Relaxed structures: R-3m NaHF2(01-12) on P42/mnm SnO2(110)

4 cells of NaHF2(01-12) on 3 of SnO2(110), with [2-1-10] along [001]; the film is strained by +1.5% and −4.6% in the plane and +2.3% along its normal. The learned potential PET-MAD placed the film on the substrate, for up to three pairs of terminations. DFT then relaxed up to 6 Å on each side of the interface, with the rest of the substrate held and the rest of the film rigid, and the same atoms of each slab alone.

The interface (56 F, 28 H, 28 Na, 72 O and 36 Sn atoms), relaxed in r2SCAN+rVV10:
220
Lattice="3.2048 0 0 0 20.1608 0 0 0 51.84" pbc="T T F"
O 3.204 0 6.74
O 3.204 6.721 6.74
O 3.204 13.441 6.74
O 1.602 2.111 7.913
O 1.602 4.6 7.911
Sn 1.602 6.716 7.906
O 1.602 8.831 7.913
O 1.602 11.32 7.911
Sn 1.602 13.437 7.906
O 1.602 15.552 7.913
O 1.602 18.04 7.911
Sn 1.602 20.157 7.906
Sn 3.204 3.356 8.176
Sn 3.204 10.076 8.176
Sn 3.204 16.796 8.176
O 0.001 6.716 9.353
O 0.001 13.437 9.353
O 0.001 20.157 9.353
O 3.204 3.359 10.169
O 3.204 10.08 10.169
O 3.204 16.8 10.169
O 1.603 1.313 11.447
O 1.602 5.403 11.448
Sn 0 6.718 11.4
O 1.603 8.033 11.447
O 1.602 12.123 11.448
Sn 0 13.438 11.4
O 1.603 14.753 11.447
O 1.602 18.843 11.448
Sn 0 20.158 11.4
Sn 1.602 3.358 11.489
Sn 1.602 10.078 11.489
Sn 1.602 16.798 11.489
O 0 3.36 12.746
O 0 10.08 12.746
O 0 16.801 12.746
O 0 0 13.494
O 0 6.72 13.494
O 0 13.441 13.494
Sn 1.602 0 14.8
O 1.602 2.054 14.8
Sn 0 3.36 14.8
O 1.602 4.666 14.8
Sn 1.602 6.72 14.8
O 1.602 8.774 14.8
Sn 0 10.08 14.8
O 1.602 11.386 14.8
Sn 1.602 13.441 14.8
O 1.602 15.495 14.8
Sn 0 16.801 14.8
O 1.602 18.107 14.8
O 0 0 16.106
O 0 6.72 16.106
O 0 13.441 16.106
O 0 3.36 16.854
O 0 10.08 16.854
O 0 16.801 16.854
Sn 0 0 18.16
O 1.602 1.306 18.16
Sn 1.602 3.36 18.16
O 1.602 5.414 18.16
Sn 0 6.72 18.16
O 1.602 8.026 18.16
Sn 1.602 10.08 18.16
O 1.602 12.134 18.16
Sn 0 13.441 18.16
O 1.602 14.747 18.16
Sn 1.602 16.801 18.16
O 1.602 18.855 18.16
O 0 3.36 19.466
O 0 10.08 19.466
O 0 16.801 19.466
O 0 0 20.214
O 0 6.72 20.214
O 0 13.441 20.214
Sn 1.603 -0.001 21.511
O 1.603 2.051 21.511
Sn 0.001 3.362 21.512
O 1.603 4.662 21.531
Sn 1.603 6.734 21.512
O 1.604 8.776 21.475
Sn 0.001 10.082 21.514
O 1.603 11.398 21.498
Sn 1.603 13.441 21.499
O 1.603 15.501 21.514
Sn 0 16.801 21.541
O 1.603 18.116 21.522
O 0.001 0.022 22.845
O 0.001 6.727 22.809
O 0.001 13.469 22.805
O 0 10.053 23.529
O 0.002 3.283 23.567
O 0.002 16.831 23.592
O 1.604 5.402 24.8
Sn 3.204 13.434 24.837
Sn 0.003 0.01 24.887
Sn 1.605 3.384 24.859
Sn 0.002 6.705 24.859
O 1.604 7.981 24.918
Sn 1.603 10.049 24.887
O 1.601 12.161 24.892
O 1.605 1.315 25.024
O 1.601 14.726 24.962
Sn 1.605 16.8 24.955
O 1.606 18.904 24.989
O 0.003 3.416 26.15
O 0 10.164 26.132
O 0.003 16.8 26.235
F 0.003 6.6 26.854
F 0.002 13.267 26.926
F 0.005 0.1 27.022
H 0.006 3.32 27.212
Na 1.605 11.539 27.518
H 3.182 14.267 27.891
H 3.177 19.122 27.883
Na 1.612 1.48 28.168
Na 1.607 7.453 28.171
Na 1.566 16.624 28.152
F 0.011 2.93 28.472
F 3.165 14.918 28.632
F 3.148 18.46 28.606
F 0.005 8.771 28.891
H 3.204 9.971 28.924
F 0.003 11.055 28.892
F 1.612 6.64 30.32
F 1.62 1.519 30.411
F 1.577 16.784 30.369
Na 0.015 3.127 30.806
H 1.608 5.642 30.825
H 1.59 15.724 30.921
H 1.597 0.539 30.954
Na 0.009 8.157 31.013
F 1.604 11.815 30.983
Na 0.001 13.202 30.982
Na 3.181 18.184 30.988
H 1.605 10.755 31.183
F 1.617 4.608 31.356
F 1.603 14.77 31.422
F 1.58 19.671 31.446
F 1.611 9.601 31.487
F 0.002 2.812 33.199
F 0.002 7.853 33.199
F 0.002 12.893 33.199
F 0.002 17.933 33.199
H 0.001 1.805 33.716
Na 1.604 4.326 33.715
H 0.001 6.845 33.716
Na 1.604 9.367 33.715
H 0.001 11.886 33.716
Na 1.604 14.407 33.715
H 0.001 16.926 33.716
Na 1.604 19.447 33.715
F 0.001 0.802 34.234
F 0.001 5.842 34.234
F 0.001 10.882 34.234
F 0.001 15.923 34.234
F 1.604 3.965 35.937
F 1.604 9.005 35.937
F 1.604 14.045 35.937
F 1.604 19.085 35.937
Na 0.001 0.438 36.454
H 1.604 2.958 36.455
Na 0.001 5.479 36.454
H 1.604 7.998 36.455
Na 0.001 10.519 36.454
H 1.604 13.038 36.455
Na 0.001 15.559 36.454
H 1.604 18.078 36.455
F 1.603 1.954 36.973
F 1.603 6.994 36.973
F 1.603 12.035 36.973
F 1.603 17.075 36.973
F 0.002 0.077 38.676
F 0.002 5.117 38.676
F 0.002 10.157 38.676
F 0.002 15.198 38.676
Na 1.604 1.591 39.192
H 0.001 4.11 39.194
Na 1.604 6.631 39.192
H 0.001 9.15 39.194
Na 1.604 11.671 39.192
H 0.001 14.19 39.194
Na 1.604 16.711 39.192
H 0.001 19.23 39.194
F 0.001 3.107 39.711
F 0.001 8.147 39.711
F 0.001 13.187 39.711
F 0.001 18.227 39.711
F 1.606 1.316 41.448
F 1.606 6.356 41.448
F 1.606 11.396 41.448
F 1.606 16.437 41.448
H 1.606 0.284 41.915
H 1.606 5.324 41.915
H 1.606 10.364 41.915
H 1.606 15.405 41.915
Na 0.002 2.798 41.972
Na 0.002 7.838 41.972
Na 0.002 12.878 41.972
Na 0.002 17.918 41.972
F 1.605 4.303 42.393
F 1.605 9.343 42.393
F 1.605 14.383 42.393
F 1.605 19.424 42.393
F 0.005 2.613 44.281
F 0.005 7.653 44.281
F 0.005 12.693 44.281
F 0.005 17.734 44.281
Na 1.607 4.121 44.632
Na 1.607 9.161 44.632
Na 1.607 14.201 44.632
Na 1.607 19.242 44.632
H 0.006 1.513 44.728
H 0.006 6.553 44.728
H 0.006 11.594 44.728
H 0.006 16.634 44.728
F 0.006 0.5 45.116
F 0.006 5.541 45.116
F 0.006 10.581 45.116
F 0.006 15.621 45.116

The strained slab of R-3m NaHF2(01-12) alone (56 F, 28 H and 28 Na atoms), relaxed in r2SCAN+rVV10:
112
Lattice="3.2048 0 0 0 20.1608 0 0 0 30.72" pbc="T T F"
F 0.023 0.452 6.702
F 0.023 5.492 6.701
F 0.023 10.531 6.702
F 0.023 15.571 6.702
H 0.02 4.484 7.087
H 0.026 9.524 7.092
H 0.03 14.564 7.09
H 0.025 19.61 7.086
Na 1.626 1.877 7.191
Na 1.625 6.917 7.191
Na 1.625 11.956 7.191
Na 1.626 16.997 7.19
F 0.024 3.376 7.541
F 0.023 8.416 7.54
F 0.023 13.455 7.541
F 0.024 18.495 7.541
F 1.626 1.685 9.422
F 1.625 6.725 9.421
F 1.626 11.766 9.422
F 1.626 16.806 9.421
Na 0.024 3.186 9.845
Na 0.023 8.226 9.845
Na 0.023 13.267 9.845
Na 0.024 18.307 9.845
H 1.627 0.662 9.904
H 1.633 5.701 9.905
H 1.627 10.734 9.9
H 1.635 15.779 9.902
F 1.626 4.667 10.366
F 1.625 9.707 10.366
F 1.626 14.748 10.365
F 1.626 19.788 10.365
F 0.024 2.873 12.102
F 0.024 7.913 12.102
F 0.024 12.953 12.102
F 0.024 17.993 12.102
H 0.024 1.865 12.62
Na 1.626 4.386 12.618
H 0.024 6.905 12.62
Na 1.626 9.427 12.618
H 0.024 11.946 12.62
Na 1.626 14.467 12.618
H 0.024 16.986 12.62
Na 1.626 19.507 12.618
F 0.023 0.862 13.137
F 0.023 5.902 13.137
F 0.023 10.943 13.137
F 0.023 15.983 13.137
F 1.627 4.025 14.841
F 1.627 9.065 14.841
F 1.627 14.105 14.841
F 1.627 19.146 14.841
Na 0.024 0.498 15.357
H 1.626 3.018 15.358
Na 0.024 5.539 15.357
H 1.626 8.058 15.358
Na 0.024 10.579 15.357
H 1.626 13.098 15.358
Na 0.024 15.619 15.357
H 1.626 18.138 15.358
F 1.626 2.014 15.876
F 1.626 7.055 15.876
F 1.626 12.095 15.876
F 1.626 17.135 15.876
F 0.024 0.137 17.58
F 0.024 5.177 17.58
F 0.024 10.218 17.58
F 0.024 15.258 17.58
Na 1.626 1.651 18.096
H 0.024 4.17 18.097
Na 1.626 6.691 18.096
H 0.024 9.21 18.097
Na 1.626 11.731 18.096
H 0.024 14.25 18.097
Na 1.626 16.771 18.096
H 0.024 19.291 18.097
F 0.023 3.167 18.615
F 0.023 8.207 18.615
F 0.023 13.247 18.615
F 0.023 18.287 18.615
F 1.628 1.376 20.351
F 1.628 6.416 20.351
F 1.628 11.457 20.351
F 1.628 16.497 20.351
H 1.628 0.344 20.819
H 1.628 5.384 20.819
H 1.628 10.424 20.819
H 1.628 15.465 20.819
Na 0.024 2.858 20.875
Na 0.024 7.898 20.875
Na 0.024 12.938 20.875
Na 0.024 17.979 20.875
F 1.627 4.363 21.297
F 1.627 9.403 21.297
F 1.627 14.444 21.297
F 1.627 19.484 21.297
F 0.028 2.673 23.185
F 0.028 7.713 23.185
F 0.028 12.753 23.185
F 0.028 17.794 23.185
Na 1.63 4.181 23.535
Na 1.63 9.221 23.535
Na 1.63 14.262 23.535
Na 1.63 19.302 23.535
H 0.028 1.573 23.632
H 0.028 6.613 23.632
H 0.028 11.654 23.632
H 0.028 16.694 23.632
F 0.029 0.56 24.02
F 0.029 5.601 24.02
F 0.029 10.641 24.02
F 0.029 15.681 24.02
